Relaxed surfaces of KBa3Cu8S8 (Pm)

Miller indices refer to the conventional cell with roughly a = 9.3 Å, b = 4.0 Å, c = 10.4 Å, beta = 90.1°. A slab's termination, or an adsorbate's site, needn't be the most stable one. Unless it was free, the lattice is the bulk crystal's, which may come from another functional.

A (201) slab (6 Ba, 16 Cu, 2 K and 16 S atoms), relaxed in r2SCAN with the first 14 atoms held:
40
Lattice="3.9893 0 0 0 22.5416 0 0 0 23.9138" pbc="T T F"
Ba 0 3.632 10.549
S 0 9.203 10.6
Cu 0 6.848 10.68
Cu 1.995 8.438 11.669
S 1.995 5.983 11.754
K 1.995 11.574 11.78
Cu 1.995 17.978 12.134
S 1.995 1.888 12.162
Cu 0 14.247 12.356
S 1.995 15.631 12.435
Ba 1.995 21.363 12.437
S 0 18.993 12.727
Cu 1.995 4.139 13.296
Cu 0 1.634 13.371
S 1.995 11.366 7.376
S 1.995 2.555 8.137
Cu 1.995 4.853 8.149
Cu 0 11.789 8.223
Cu 0 1.45 8.404
S 0 5.958 8.384
Ba 1.995 8.417 8.363
Cu 1.995 12.933 9.075
Cu 0 19.946 9.634
S 1.995 18.865 9.71
Cu 1.995 0.808 9.811
S 0 22.168 9.852
S 0 13.521 10.032
Ba 0 16.606 10.015
Cu 1.995 13.718 13.88
Ba 0 6.98 13.965
S 1.995 9.351 13.967
Cu 0 10.453 14.151
S 0 12.777 14.237
S 0 3.925 14.476
Ba 0 16.792 14.743
Cu 0 19.852 15.024
S 0 22.356 14.99
Cu 1.995 21.252 15.521
S 1.995 18.993 15.927
K 1.995 2.106 15.954

A (201) slab (6 Ba, 16 Cu, 2 K and 16 S atoms), relaxed in r2SCAN with the first 25 atoms held:
40
Lattice="3.9893 0 0 0 22.5416 0 0 0 23.9138" pbc="T T F"
S 1.995 11.366 6.126
S 1.995 2.555 6.887
Cu 1.995 4.853 6.899
Cu 0 11.789 6.973
S 0 5.958 7.134
Ba 1.995 8.417 7.113
Cu 0 1.45 7.154
Cu 1.995 12.933 7.825
Cu 0 19.946 8.384
S 1.995 18.865 8.46
Cu 1.995 0.808 8.561
S 0 22.168 8.602
S 0 13.521 8.782
Ba 0 16.606 8.765
Ba 0 3.632 9.299
S 0 9.203 9.35
Cu 0 6.848 9.43
Cu 1.995 8.438 10.419
S 1.995 5.983 10.504
K 1.995 11.574 10.53
S 1.995 1.888 10.912
Cu 1.995 17.978 10.884
Cu 0 14.247 11.106
S 1.995 15.631 11.185
Ba 1.995 21.363 11.187
S 0 18.935 11.54
Cu 0 1.75 12.125
Cu 1.995 4.146 12.131
Cu 1.995 13.718 12.631
Ba 0 6.991 12.715
S 1.995 9.357 12.718
Cu 0 10.46 12.905
S 0 12.781 12.994
S 0 3.927 13.285
Ba 0 16.746 13.527
S 0 22.326 13.738
Cu 0 19.816 13.822
Cu 1.995 21.222 14.274
K 1.995 2.057 14.733
S 1.995 18.96 14.716

A (201) slab (6 Ba, 16 Cu, 2 K and 16 S atoms), relaxed in r2SCAN with the first 23 atoms held:
40
Lattice="3.9893 0 0 0 22.5416 0 0 0 23.9138" pbc="T T F"
K 1.995 2.106 6.71
S 1.995 18.993 6.737
Cu 1.995 21.252 7.143
Cu 0 19.852 7.64
S 0 22.356 7.674
Ba 0 16.792 7.921
S 0 3.925 8.188
S 0 12.777 8.426
Cu 0 10.453 8.512
Ba 0 6.98 8.699
S 1.995 9.351 8.697
Cu 1.995 13.718 8.784
Cu 0 1.634 9.293
Cu 1.995 4.139 9.368
S 0 18.993 9.937
S 1.995 15.631 10.229
Ba 1.995 21.363 10.227
Cu 0 14.247 10.308
S 1.995 1.888 10.502
Cu 1.995 17.978 10.53
S 1.995 5.983 10.91
K 1.995 11.574 10.884
Cu 1.995 8.438 10.995
Ba 0 3.695 12.01
S 0 9.158 12.015
Cu 0 6.854 12.075
S 0 13.526 12.629
Ba 0 16.616 12.649
Cu 1.995 0.842 12.803
S 0 22.184 12.796
S 1.995 18.879 12.946
Cu 0 19.963 13.027
Cu 1.995 12.941 13.586
Cu 0 1.498 14.197
S 0 5.971 14.291
Ba 1.995 8.438 14.296
S 1.995 2.588 14.468
Cu 1.995 4.868 14.479
Cu 0 11.815 14.457
S 1.995 11.377 15.292

A (201) slab with CH3 added as an adsorbate (12 Ba, 1 C, 32 Cu, 3 H, 4 K and 32 S atoms), relaxed in r2SCAN with the first 50 atoms held:
84
Lattice="7.9787 0 0 0 22.5416 0 0 0 23.9138" pbc="T T F"
S 1.995 11.366 6.126
S 5.984 11.366 6.126
S 1.995 2.555 6.887
S 5.984 2.555 6.887
Cu 1.995 4.853 6.899
Cu 5.984 4.853 6.899
Cu 0 11.789 6.973
Cu 3.989 11.789 6.973
S 0 5.958 7.134
S 3.989 5.958 7.134
Ba 1.995 8.417 7.113
Ba 5.984 8.417 7.113
Cu 0 1.45 7.154
Cu 3.989 1.45 7.154
Cu 1.995 12.933 7.825
Cu 5.984 12.933 7.825
Cu 0 19.946 8.384
Cu 3.989 19.946 8.384
S 1.995 18.865 8.46
S 5.984 18.865 8.46
Cu 1.995 0.808 8.561
Cu 5.984 0.808 8.561
S 0 22.168 8.602
S 3.989 22.168 8.602
S 0 13.521 8.782
S 3.989 13.521 8.782
Ba 0 16.606 8.765
Ba 3.989 16.606 8.765
Ba 0 3.632 9.299
Ba 3.989 3.632 9.299
S 0 9.203 9.35
S 3.989 9.203 9.35
Cu 0 6.848 9.43
Cu 3.989 6.848 9.43
Cu 1.995 8.438 10.419
Cu 5.984 8.438 10.419
S 1.995 5.983 10.504
S 5.984 5.983 10.504
K 1.995 11.574 10.53
K 5.984 11.574 10.53
S 1.995 1.888 10.912
S 5.984 1.888 10.912
Cu 1.995 17.978 10.884
Cu 5.984 17.978 10.884
Cu 0 14.247 11.106
Cu 3.989 14.247 11.106
S 1.995 15.631 11.185
S 5.984 15.631 11.185
Ba 1.995 21.363 11.187
Ba 5.984 21.363 11.187
S 0 18.912 11.563
S 3.989 18.91 11.565
Cu 3.99 1.707 12.139
Cu 7.978 1.705 12.138
Cu 1.995 4.129 12.122
Cu 5.984 4.126 12.122
Cu 5.983 13.646 12.642
Ba 3.99 6.979 12.719
Ba 7.977 6.979 12.719
S 1.994 9.335 12.703
S 5.983 9.344 12.711
Cu 0.004 10.457 12.861
Cu 3.985 10.459 12.862
S 0.042 12.751 12.878
S 3.944 12.754 12.881
S 0 3.925 13.272
S 3.989 3.926 13.272
Cu 1.99 13.844 13.517
Ba 0.042 16.624 13.563
Ba 3.946 16.617 13.563
S 3.993 22.362 13.711
S 7.976 22.358 13.711
Cu 3.995 19.753 13.826
Cu 7.974 19.764 13.822
Cu 1.999 21.246 14.247
Cu 5.98 21.234 14.254
K 1.995 2.07 14.742
K 5.985 2.07 14.745
S 1.994 19.037 14.737
S 5.985 19.009 14.742
C 1.988 14.967 15.205
H 1.992 16.052 15.427
H 1.117 14.592 15.761
H 2.853 14.585 15.766

A (201) slab with CH3 added as an adsorbate (12 Ba, 1 C, 32 Cu, 3 H, 4 K and 32 S atoms), relaxed in r2SCAN with the first 50 atoms held:
84
Lattice="7.9787 0 0 0 22.5416 0 0 0 23.9138" pbc="T T F"
S 1.995 11.366 6.126
S 5.984 11.366 6.126
S 1.995 2.555 6.887
S 5.984 2.555 6.887
Cu 1.995 4.853 6.899
Cu 5.984 4.853 6.899
Cu 0 11.789 6.973
Cu 3.989 11.789 6.973
S 0 5.958 7.134
S 3.989 5.958 7.134
Ba 1.995 8.417 7.113
Ba 5.984 8.417 7.113
Cu 0 1.45 7.154
Cu 3.989 1.45 7.154
Cu 1.995 12.933 7.825
Cu 5.984 12.933 7.825
Cu 0 19.946 8.384
Cu 3.989 19.946 8.384
S 1.995 18.865 8.46
S 5.984 18.865 8.46
Cu 1.995 0.808 8.561
Cu 5.984 0.808 8.561
S 0 22.168 8.602
S 3.989 22.168 8.602
S 0 13.521 8.782
S 3.989 13.521 8.782
Ba 0 16.606 8.765
Ba 3.989 16.606 8.765
Ba 0 3.632 9.299
Ba 3.989 3.632 9.299
S 0 9.203 9.35
S 3.989 9.203 9.35
Cu 0 6.848 9.43
Cu 3.989 6.848 9.43
Cu 1.995 8.438 10.419
Cu 5.984 8.438 10.419
S 1.995 5.983 10.504
S 5.984 5.983 10.504
K 1.995 11.574 10.53
K 5.984 11.574 10.53
S 1.995 1.888 10.912
S 5.984 1.888 10.912
Cu 1.995 17.978 10.884
Cu 5.984 17.978 10.884
Cu 0 14.247 11.106
Cu 3.989 14.247 11.106
S 1.995 15.631 11.185
S 5.984 15.631 11.185
Ba 1.995 21.363 11.187
Ba 5.984 21.363 11.187
S 0.014 18.903 11.612
S 3.976 18.903 11.612
Cu 0 2.338 11.991
Cu 3.989 2.338 11.991
Cu 1.995 4.301 12.243
Cu 5.984 4.298 12.244
Cu 1.995 13.719 12.64
Cu 5.984 13.692 12.648
Ba 0 7.083 12.72
Ba 3.99 7.083 12.72
S 1.995 9.41 12.728
S 5.984 9.412 12.728
Cu 0 10.505 12.931
Cu 3.989 10.505 12.931
S 0.004 12.824 13.046
S 3.986 12.824 13.046
S 0 4.057 13.459
S 3.99 4.057 13.459
Ba 4.039 16.532 13.489
Ba 7.929 16.532 13.489
Cu 4.021 19.635 13.843
Cu 7.947 19.635 13.843
S 4.009 22.02 13.95
S 7.959 22.02 13.95
Cu 1.995 21.077 14.34
Cu 5.984 20.945 14.451
K 1.995 1.869 14.586
K 5.984 1.85 14.586
S 5.984 18.621 14.813
S 1.995 18.699 14.777
C 1.995 18.692 16.611
H 1.995 17.67 16.983
H 1.1 19.203 16.96
H 2.889 19.203 16.96

A (201) slab (12 Ba, 32 Cu, 4 K and 32 S atoms), relaxed in r2SCAN with the first 50 atoms held:
80
Lattice="7.9787 0 0 0 22.5416 0 0 0 23.9138" pbc="T T F"
S 1.995 11.366 6.126
S 5.984 11.366 6.126
S 1.995 2.555 6.887
S 5.984 2.555 6.887
Cu 1.995 4.853 6.899
Cu 5.984 4.853 6.899
Cu 0 11.789 6.973
Cu 3.989 11.789 6.973
S 0 5.958 7.134
S 3.989 5.958 7.134
Ba 1.995 8.417 7.113
Ba 5.984 8.417 7.113
Cu 0 1.45 7.154
Cu 3.989 1.45 7.154
Cu 1.995 12.933 7.825
Cu 5.984 12.933 7.825
Cu 0 19.946 8.384
Cu 3.989 19.946 8.384
S 1.995 18.865 8.46
S 5.984 18.865 8.46
Cu 1.995 0.808 8.561
Cu 5.984 0.808 8.561
S 0 22.168 8.602
S 3.989 22.168 8.602
S 0 13.521 8.782
S 3.989 13.521 8.782
Ba 0 16.606 8.765
Ba 3.989 16.606 8.765
Ba 0 3.632 9.299
Ba 3.989 3.632 9.299
S 0 9.203 9.35
S 3.989 9.203 9.35
Cu 0 6.848 9.43
Cu 3.989 6.848 9.43
Cu 1.995 8.438 10.419
Cu 5.984 8.438 10.419
S 1.995 5.983 10.504
S 5.984 5.983 10.504
K 1.995 11.574 10.53
K 5.984 11.574 10.53
S 1.995 1.888 10.912
S 5.984 1.888 10.912
Cu 1.995 17.978 10.884
Cu 5.984 17.978 10.884
Cu 0 14.247 11.106
Cu 3.989 14.247 11.106
S 1.995 15.631 11.185
S 5.984 15.631 11.185
Ba 1.995 21.363 11.187
Ba 5.984 21.363 11.187
S 0 18.89 11.572
S 3.99 18.89 11.572
Cu 0 2.294 12.003
Cu 3.99 2.294 12.003
Cu 1.995 4.269 12.228
Cu 5.984 4.269 12.229
Cu 1.995 13.712 12.622
Cu 5.984 13.705 12.628
Ba 0 7.071 12.72
Ba 3.99 7.071 12.72
S 1.995 9.402 12.716
S 5.984 9.403 12.716
Cu 0 10.497 12.922
Cu 3.989 10.497 12.922
S 0.001 12.807 13.023
S 3.988 12.807 13.023
S 0 4.041 13.446
S 3.989 4.041 13.446
Ba 0.001 16.598 13.555
Ba 3.988 16.598 13.555
Cu 0.003 19.625 13.906
Cu 3.986 19.625 13.906
S 0 22.031 13.89
S 3.99 22.031 13.89
Cu 1.995 20.987 14.359
Cu 5.984 20.977 14.363
K 5.984 1.848 14.617
K 1.995 1.85 14.615
S 1.995 18.696 14.765
S 5.984 18.698 14.762

A (201) slab with H added as an adsorbate (12 Ba, 32 Cu, 1 H, 4 K and 32 S atoms), relaxed in r2SCAN with the first 50 atoms held:
81
Lattice="7.9787 0 0 0 22.5416 0 0 0 23.9138" pbc="T T F"
S 1.995 11.366 6.126
S 5.984 11.366 6.126
S 1.995 2.555 6.887
S 5.984 2.555 6.887
Cu 1.995 4.853 6.899
Cu 5.984 4.853 6.899
Cu 0 11.789 6.973
Cu 3.989 11.789 6.973
S 0 5.958 7.134
S 3.989 5.958 7.134
Ba 1.995 8.417 7.113
Ba 5.984 8.417 7.113
Cu 0 1.45 7.154
Cu 3.989 1.45 7.154
Cu 1.995 12.933 7.825
Cu 5.984 12.933 7.825
Cu 0 19.946 8.384
Cu 3.989 19.946 8.384
S 1.995 18.865 8.46
S 5.984 18.865 8.46
Cu 1.995 0.808 8.561
Cu 5.984 0.808 8.561
S 0 22.168 8.602
S 3.989 22.168 8.602
S 0 13.521 8.782
S 3.989 13.521 8.782
Ba 0 16.606 8.765
Ba 3.989 16.606 8.765
Ba 0 3.632 9.299
Ba 3.989 3.632 9.299
S 0 9.203 9.35
S 3.989 9.203 9.35
Cu 0 6.848 9.43
Cu 3.989 6.848 9.43
Cu 1.995 8.438 10.419
Cu 5.984 8.438 10.419
S 1.995 5.983 10.504
S 5.984 5.983 10.504
K 1.995 11.574 10.53
K 5.984 11.574 10.53
S 1.995 1.888 10.912
S 5.984 1.888 10.912
Cu 1.995 17.978 10.884
Cu 5.984 17.978 10.884
Cu 0 14.247 11.106
Cu 3.989 14.247 11.106
S 1.995 15.631 11.185
S 5.984 15.631 11.185
Ba 1.995 21.363 11.187
Ba 5.984 21.363 11.187
S 0 18.911 11.564
S 3.99 18.911 11.564
Cu 0 1.707 12.14
Cu 3.99 1.707 12.14
Cu 1.995 4.121 12.115
Cu 5.984 4.12 12.115
Cu 5.984 13.654 12.637
Ba 0 6.972 12.719
Ba 3.99 6.972 12.719
S 1.995 9.335 12.702
S 5.984 9.338 12.712
Cu 0.002 10.449 12.871
Cu 3.988 10.449 12.871
S 0.035 12.746 12.889
S 3.954 12.746 12.889
S 0 3.916 13.266
S 3.989 3.916 13.266
Cu 1.995 13.791 13.439
Ba 0.041 16.629 13.577
Ba 3.948 16.629 13.577
S 3.991 22.364 13.71
S 7.977 22.364 13.71
Cu 3.994 19.757 13.824
Cu 7.974 19.757 13.824
Cu 1.995 21.244 14.247
Cu 5.984 21.239 14.254
H 1.995 15.066 14.416
K 1.995 2.065 14.742
K 5.984 2.066 14.743
S 1.995 19.034 14.741
S 5.984 19.024 14.753

A (201) slab with H added as an adsorbate (12 Ba, 32 Cu, 1 H, 4 K and 32 S atoms), relaxed in r2SCAN with the first 50 atoms held:
81
Lattice="7.9787 0 0 0 22.5416 0 0 0 23.9138" pbc="T T F"
S 1.995 11.366 6.126
S 5.984 11.366 6.126
S 1.995 2.555 6.887
S 5.984 2.555 6.887
Cu 1.995 4.853 6.899
Cu 5.984 4.853 6.899
Cu 0 11.789 6.973
Cu 3.989 11.789 6.973
S 0 5.958 7.134
S 3.989 5.958 7.134
Ba 1.995 8.417 7.113
Ba 5.984 8.417 7.113
Cu 0 1.45 7.154
Cu 3.989 1.45 7.154
Cu 1.995 12.933 7.825
Cu 5.984 12.933 7.825
Cu 0 19.946 8.384
Cu 3.989 19.946 8.384
S 1.995 18.865 8.46
S 5.984 18.865 8.46
Cu 1.995 0.808 8.561
Cu 5.984 0.808 8.561
S 0 22.168 8.602
S 3.989 22.168 8.602
S 0 13.521 8.782
S 3.989 13.521 8.782
Ba 0 16.606 8.765
Ba 3.989 16.606 8.765
Ba 0 3.632 9.299
Ba 3.989 3.632 9.299
S 0 9.203 9.35
S 3.989 9.203 9.35
Cu 0 6.848 9.43
Cu 3.989 6.848 9.43
Cu 1.995 8.438 10.419
Cu 5.984 8.438 10.419
S 1.995 5.983 10.504
S 5.984 5.983 10.504
K 1.995 11.574 10.53
K 5.984 11.574 10.53
S 1.995 1.888 10.912
S 5.984 1.888 10.912
Cu 1.995 17.978 10.884
Cu 5.984 17.978 10.884
Cu 0 14.247 11.106
Cu 3.989 14.247 11.106
S 1.995 15.631 11.185
S 5.984 15.631 11.185
Ba 1.995 21.363 11.187
Ba 5.984 21.363 11.187
S 0 18.903 11.571
S 3.989 18.903 11.571
Cu 0 1.699 12.144
Cu 3.99 1.699 12.144
Cu 1.995 4.108 12.121
Cu 5.984 4.106 12.121
Ba 0 6.967 12.722
Ba 3.989 6.967 12.722
S 1.995 9.311 12.707
S 5.984 9.316 12.705
Cu 0 10.432 12.877
Cu 3.989 10.432 12.877
S 0.102 12.741 12.887
S 3.888 12.741 12.887
S 0 3.913 13.272
S 3.989 3.913 13.272
Cu 5.984 13 13.261
Ba 0.022 16.56 13.547
Ba 3.968 16.56 13.547
Cu 1.995 13.771 13.605
S 3.991 22.353 13.706
S 7.977 22.353 13.706
Cu 3.993 19.715 13.828
Cu 7.975 19.715 13.828
Cu 1.995 21.226 14.243
Cu 5.984 21.223 14.248
H 1.995 15.07 14.516
K 1.995 2.052 14.747
K 5.984 2.054 14.748
S 1.995 19.02 14.738
S 5.984 19.013 14.753

A (201) slab with H added as an adsorbate (12 Ba, 32 Cu, 1 H, 4 K and 32 S atoms), relaxed in r2SCAN with the first 50 atoms held:
81
Lattice="7.9787 0 0 0 22.5416 0 0 0 23.9138" pbc="T T F"
S 1.995 11.366 6.126
S 5.984 11.366 6.126
S 1.995 2.555 6.887
S 5.984 2.555 6.887
Cu 1.995 4.853 6.899
Cu 5.984 4.853 6.899
Cu 0 11.789 6.973
Cu 3.989 11.789 6.973
S 0 5.958 7.134
S 3.989 5.958 7.134
Ba 1.995 8.417 7.113
Ba 5.984 8.417 7.113
Cu 0 1.45 7.154
Cu 3.989 1.45 7.154
Cu 1.995 12.933 7.825
Cu 5.984 12.933 7.825
Cu 0 19.946 8.384
Cu 3.989 19.946 8.384
S 1.995 18.865 8.46
S 5.984 18.865 8.46
Cu 1.995 0.808 8.561
Cu 5.984 0.808 8.561
S 0 22.168 8.602
S 3.989 22.168 8.602
S 0 13.521 8.782
S 3.989 13.521 8.782
Ba 0 16.606 8.765
Ba 3.989 16.606 8.765
Ba 0 3.632 9.299
Ba 3.989 3.632 9.299
S 0 9.203 9.35
S 3.989 9.203 9.35
Cu 0 6.848 9.43
Cu 3.989 6.848 9.43
Cu 1.995 8.438 10.419
Cu 5.984 8.438 10.419
S 1.995 5.983 10.504
S 5.984 5.983 10.504
K 1.995 11.574 10.53
K 5.984 11.574 10.53
S 1.995 1.888 10.912
S 5.984 1.888 10.912
Cu 1.995 17.978 10.884
Cu 5.984 17.978 10.884
Cu 0 14.247 11.106
Cu 3.989 14.247 11.106
S 1.995 15.631 11.185
S 5.984 15.631 11.185
Ba 1.995 21.363 11.187
Ba 5.984 21.363 11.187
S 0.015 18.901 11.611
S 3.974 18.901 11.611
Cu 0 2.337 11.99
Cu 3.989 2.337 11.99
Cu 1.995 4.303 12.241
Cu 5.984 4.302 12.241
Cu 1.995 13.716 12.635
Cu 5.984 13.687 12.644
Ba 0 7.081 12.721
Ba 3.99 7.081 12.721
S 1.995 9.408 12.726
S 5.984 9.41 12.726
Cu 0.001 10.501 12.928
Cu 3.989 10.501 12.928
S 0.004 12.819 13.04
S 3.985 12.819 13.04
S 3.99 4.057 13.457
S 7.978 4.057 13.457
Ba 4.045 16.528 13.493
Ba 7.923 16.528 13.493
Cu 4.041 19.648 13.83
Cu 7.927 19.648 13.83
S 4.008 22.025 13.952
S 7.96 22.025 13.952
Cu 1.995 21.101 14.35
Cu 5.984 20.964 14.46
K 1.995 1.878 14.594
K 5.984 1.857 14.592
S 1.995 18.699 14.747
S 5.984 18.624 14.79
H 1.995 18.67 16.096

A (201) slab (12 Ba, 32 Cu, 4 K and 32 S atoms), relaxed in r2SCAN with the first 50 atoms held:
80
Lattice="7.9787 0 0 0 22.5416 0 0 0 23.9138" pbc="T T F"
S 1.995 11.366 6.126
S 5.984 11.366 6.126
S 1.995 2.555 6.887
S 5.984 2.555 6.887
Cu 1.995 4.853 6.899
Cu 5.984 4.853 6.899
Cu 0 11.789 6.973
Cu 3.989 11.789 6.973
S 0 5.958 7.134
S 3.989 5.958 7.134
Ba 1.995 8.417 7.113
Ba 5.984 8.417 7.113
Cu 0 1.45 7.154
Cu 3.989 1.45 7.154
Cu 1.995 12.933 7.825
Cu 5.984 12.933 7.825
Cu 0 19.946 8.384
Cu 3.989 19.946 8.384
S 1.995 18.865 8.46
S 5.984 18.865 8.46
Cu 1.995 0.808 8.561
Cu 5.984 0.808 8.561
S 0 22.168 8.602
S 3.989 22.168 8.602
S 0 13.521 8.782
S 3.989 13.521 8.782
Ba 0 16.606 8.765
Ba 3.989 16.606 8.765
Ba 0 3.632 9.299
Ba 3.989 3.632 9.299
S 0 9.203 9.35
S 3.989 9.203 9.35
Cu 0 6.848 9.43
Cu 3.989 6.848 9.43
Cu 1.995 8.438 10.419
Cu 5.984 8.438 10.419
S 1.995 5.983 10.504
S 5.984 5.983 10.504
K 1.995 11.574 10.53
K 5.984 11.574 10.53
S 1.995 1.888 10.912
S 5.984 1.888 10.912
Cu 1.995 17.978 10.884
Cu 5.984 17.978 10.884
Cu 0 14.247 11.106
Cu 3.989 14.247 11.106
S 1.995 15.631 11.185
S 5.984 15.631 11.185
Ba 1.995 21.363 11.187
Ba 5.984 21.363 11.187
S 0 18.933 11.54
S 3.989 18.933 11.54
Cu 0 1.754 12.122
Cu 3.989 1.754 12.122
Cu 1.995 4.149 12.13
Cu 5.984 4.15 12.13
Cu 1.995 13.705 12.627
Cu 5.984 13.721 12.626
Ba 0.001 6.991 12.716
Ba 3.989 6.991 12.716
S 1.995 9.359 12.72
S 5.984 9.356 12.718
Cu 3.991 10.459 12.906
Cu 7.977 10.459 12.906
S 3.991 12.781 12.995
S 7.977 12.781 12.995
S 0 3.927 13.284
S 3.989 3.927 13.284
Ba 0 16.744 13.528
Ba 3.989 16.744 13.528
S 0 22.323 13.737
S 3.989 22.323 13.737
Cu 0 19.812 13.825
Cu 3.989 19.812 13.825
Cu 1.995 21.219 14.274
Cu 5.984 21.22 14.274
K 1.995 2.054 14.731
K 5.984 2.054 14.731
S 1.995 18.955 14.717
S 5.984 18.959 14.718

A (201) slab (12 Ba, 32 Cu, 4 K and 32 S atoms), relaxed in HSE06+D4 with the first 50 atoms held:
80
Lattice="7.9787 0 0 0 22.5416 0 0 0 23.9138" pbc="T T F"
S 1.995 11.366 6.126
S 5.984 11.366 6.126
S 1.995 2.555 6.887
S 5.984 2.555 6.887
Cu 1.995 4.853 6.899
Cu 5.984 4.853 6.899
Cu 0 11.789 6.973
Cu 3.989 11.789 6.973
S 0 5.958 7.134
S 3.989 5.958 7.134
Ba 1.995 8.417 7.113
Ba 5.984 8.417 7.113
Cu 0 1.45 7.154
Cu 3.989 1.45 7.154
Cu 1.995 12.933 7.825
Cu 5.984 12.933 7.825
Cu 0 19.946 8.384
Cu 3.989 19.946 8.384
S 1.995 18.865 8.46
S 5.984 18.865 8.46
Cu 1.995 0.808 8.561
Cu 5.984 0.808 8.561
S 0 22.168 8.602
S 3.989 22.168 8.602
S 0 13.521 8.782
S 3.989 13.521 8.782
Ba 0 16.606 8.765
Ba 3.989 16.606 8.765
Ba 0 3.632 9.299
Ba 3.989 3.632 9.299
S 0 9.203 9.35
S 3.989 9.203 9.35
Cu 0 6.848 9.43
Cu 3.989 6.848 9.43
Cu 1.995 8.438 10.419
Cu 5.984 8.438 10.419
S 1.995 5.983 10.504
S 5.984 5.983 10.504
K 1.995 11.574 10.53
K 5.984 11.574 10.53
S 1.995 1.888 10.912
S 5.984 1.888 10.912
Cu 1.995 17.978 10.884
Cu 5.984 17.978 10.884
Cu 0 14.247 11.106
Cu 3.989 14.247 11.106
S 1.995 15.631 11.185
S 5.984 15.631 11.185
Ba 1.995 21.363 11.187
Ba 5.984 21.363 11.187
S 0 18.973 11.506
S 3.989 18.973 11.506
Cu 0 1.773 12.117
Cu 3.989 1.773 12.117
Cu 1.995 4.114 12.09
Cu 5.984 4.114 12.09
Ba 0 6.972 12.685
Ba 3.989 6.972 12.685
S 1.995 9.306 12.705
S 5.984 9.306 12.705
Cu 1.995 13.712 12.658
Cu 5.984 13.713 12.658
Cu 0 10.441 12.894
Cu 3.989 10.441 12.894
S 0 12.767 12.978
S 3.989 12.767 12.978
S 0 3.95 13.298
S 3.989 3.95 13.298
Ba 0 16.782 13.464
Ba 3.99 16.782 13.464
S 0 22.324 13.71
S 3.99 22.324 13.71
Cu 0.002 19.833 13.781
Cu 3.988 19.833 13.781
Cu 1.995 21.247 14.287
Cu 5.984 21.244 14.283
K 1.995 2.079 14.706
K 5.984 2.079 14.706
S 5.984 18.945 14.658
S 1.995 18.95 14.668

A (201) slab with H added as an adsorbate (12 Ba, 32 Cu, 1 H, 4 K and 32 S atoms), relaxed in HSE06+D4 with the first 50 atoms held:
81
Lattice="7.9787 0 0 0 22.5416 0 0 0 23.9138" pbc="T T F"
S 1.995 11.366 6.126
S 5.984 11.366 6.126
S 1.995 2.555 6.887
S 5.984 2.555 6.887
Cu 1.995 4.853 6.899
Cu 5.984 4.853 6.899
Cu 0 11.789 6.973
Cu 3.989 11.789 6.973
S 0 5.958 7.134
S 3.989 5.958 7.134
Ba 1.995 8.417 7.113
Ba 5.984 8.417 7.113
Cu 0 1.45 7.154
Cu 3.989 1.45 7.154
Cu 1.995 12.933 7.825
Cu 5.984 12.933 7.825
Cu 0 19.946 8.384
Cu 3.989 19.946 8.384
S 1.995 18.865 8.46
S 5.984 18.865 8.46
Cu 1.995 0.808 8.561
Cu 5.984 0.808 8.561
S 0 22.168 8.602
S 3.989 22.168 8.602
S 0 13.521 8.782
S 3.989 13.521 8.782
Ba 0 16.606 8.765
Ba 3.989 16.606 8.765
Ba 0 3.632 9.299
Ba 3.989 3.632 9.299
S 0 9.203 9.35
S 3.989 9.203 9.35
Cu 0 6.848 9.43
Cu 3.989 6.848 9.43
Cu 1.995 8.438 10.419
Cu 5.984 8.438 10.419
S 1.995 5.983 10.504
S 5.984 5.983 10.504
K 1.995 11.574 10.53
K 5.984 11.574 10.53
S 1.995 1.888 10.912
S 5.984 1.888 10.912
Cu 1.995 17.978 10.884
Cu 5.984 17.978 10.884
Cu 0 14.247 11.106
Cu 3.989 14.247 11.106
S 1.995 15.631 11.185
S 5.984 15.631 11.185
Ba 1.995 21.363 11.187
Ba 5.984 21.363 11.187
S 0.016 18.939 11.562
S 3.973 18.939 11.562
Cu 0 2.191 12.026
Cu 3.989 2.191 12.026
Cu 1.995 4.21 12.155
Cu 5.984 4.208 12.156
Ba 0 7.036 12.688
Ba 3.99 7.036 12.688
S 1.995 9.345 12.701
S 5.984 9.346 12.701
Cu 1.995 13.72 12.675
Cu 5.984 13.687 12.684
Cu 0.001 10.476 12.909
Cu 3.989 10.476 12.909
S 0.005 12.807 13.018
S 3.985 12.807 13.018
S 3.99 4.038 13.418
S 7.978 4.038 13.418
Ba 4.049 16.613 13.436
Ba 7.919 16.613 13.436
Cu 4.046 19.729 13.761
Cu 7.922 19.729 13.761
S 4.01 22.131 13.818
S 7.958 22.131 13.818
Cu 1.995 21.224 14.321
Cu 5.984 21.07 14.435
K 5.984 1.928 14.625
K 1.995 1.96 14.629
S 5.984 18.679 14.713
S 1.995 18.772 14.66
H 1.995 18.739 16.004
